Relaxed crystal structures

BiInO3 (Pnma), relaxed in HSE06:
{"group": "Pnma", "cell": {"a": 6.036, "b": 8.106, "c": 5.586}, "sites": [["Bi", "4c", 0.039, 0.25, 0.4879], ["In", "4a", 0, 0, 0], ["O", "4c", 0.4551, 0.25, 0.6348], ["O", "8d", 0.1837, 0.5585, 0.6687]]}

BiBO3 (R3c), relaxed in HSE06:
{"group": "R3c", "cell": {"a": 5.111, "c": 17.533}, "sites": [["Bi", "6a", 0, 0, 0.988], ["B", "6a", 0, 0, 0.2461], ["O", "18b", 0.2824, 0.0287, 0.2447]]}

BiB2AsO6 (P1), relaxed in HSE06:
{"group": "P1", "cell": {"a": 4.442, "b": 4.555, "c": 6.911, "alpha": 106.48, "beta": 89.06, "gamma": 97.49}, "sites": [["Bi", "1a", 0.793, 0.728, 0.476], ["As", "1a", 0.6182, 0.35, 0.8485], ["B", "1a", -0.1226, -0.0212, 0.0453], ["B", "1a", 0.3564, 0.8968, 0.2283], ["O", "1a", 0.1908, -0.0249, 0.0974], ["O", "1a", 0.6727, 0.9044, 0.2094], ["O", "1a", 0.2604, 0.8065, 0.3946], ["O", "1a", -0.1529, 0.2866, 1.0359], ["O", "1a", 0.7869, 0.739, 0.8548], ["O", "1a", 0.8267, 0.1977, 0.6285]]}

BiB2AsO6 (P21), relaxed in HSE06:
{"group": "P2_1", "cell": {"a": 7.857, "b": 7.796, "c": 7.809, "beta": 90.52}, "sites": [["Bi", "2a", 0.6836, 0.6875, 0.4351], ["As", "2a", 0.8381, 0.3306, 0.9241], ["B", "2a", 0.0925, 0.0928, 0.8545], ["B", "2a", 0.3946, 0.8919, 0.3336], ["O", "2a", 0.0112, 0.2421, 0.805], ["O", "2a", 0.0404, 0.0096, 0.0002], ["O", "2a", 0.2219, 0.0322, 0.7592], ["O", "2a", 0.4787, 0.7509, 0.2775], ["O", "2a", 0.4564, 0.9812, 0.4713], ["O", "2a", 0.2456, 0.947, 0.2555]]}

BiSb(BO3)2 (P21), relaxed in HSE06:
{"group": "P2_1", "cell": {"a": 7.914, "b": 7.952, "c": 7.955, "beta": 89.58}, "sites": [["Bi", "2a", 0.6831, 0.6875, 0.4368], ["Sb", "2a", 0.8201, 0.3249, 0.9307], ["B", "2a", 0.0927, 0.0948, 0.8468], ["B", "2a", 0.4046, 0.9039, 0.3395], ["O", "2a", 0.0097, 0.2369, 0.7938], ["O", "2a", 0.0405, 0.0144, 0.9907], ["O", "2a", 0.2269, 0.0351, 0.7572], ["O", "2a", 0.4853, 0.763, 0.283], ["O", "2a", 0.4653, 0.9884, 0.476], ["O", "2a", 0.2612, 0.9604, 0.2604]]}

BiBO3 (P213), relaxed in HSE06:
{"group": "P2_13", "cell": {"a": 7.908}, "sites": [["Bi", "4a", 0.0706, 0.0706, 0.0706], ["B", "4a", 0.6572, 0.6572, 0.6572], ["O", "12b", 0.0153, 0.7694, 0.2758]]}

BiB2AsO6 (C2), relaxed in HSE06:
{"group": "C2", "cell": {"a": 6.816, "b": 5.876, "c": 13.769, "beta": 102.08}, "sites": [["Bi", "2a", 0, 0.859, 0], ["Bi", "2b", 0, 0.7344, 0.5], ["As", "4c", 0.8778, 0.5504, 0.1803], ["B", "4c", 0.0555, 0.9625, 0.2709], ["B", "4c", 0.2802, 0.6217, 0.3607], ["O", "4c", 0.8949, 0.1008, 0.2937], ["O", "4c", 0.1284, 0.7885, 0.3515], ["O", "4c", 0.2922, 0.4953, 0.445], ["O", "4c", 0.2159, 0.1133, 0.2596], ["O", "4c", -0.019, 0.8344, 0.1767], ["O", "4c", 0.7187, 0.6046, 0.0594]]}

BiB2AsO6 (R3), relaxed in HSE06:
{"group": "R3", "cell": {"a": 4.926, "c": 19.743}, "sites": [["Bi", "3a", 0, 0, 0.9823], ["As", "3a", 0, 0, 0.4795], ["B", "3a", 0, 0, 0.2579], ["B", "3a", 0, 0, 0.7681], ["O", "9b", 0.2864, 0.0185, 0.2573], ["O", "9b", 0.9174, 0.6885, 0.7642]]}
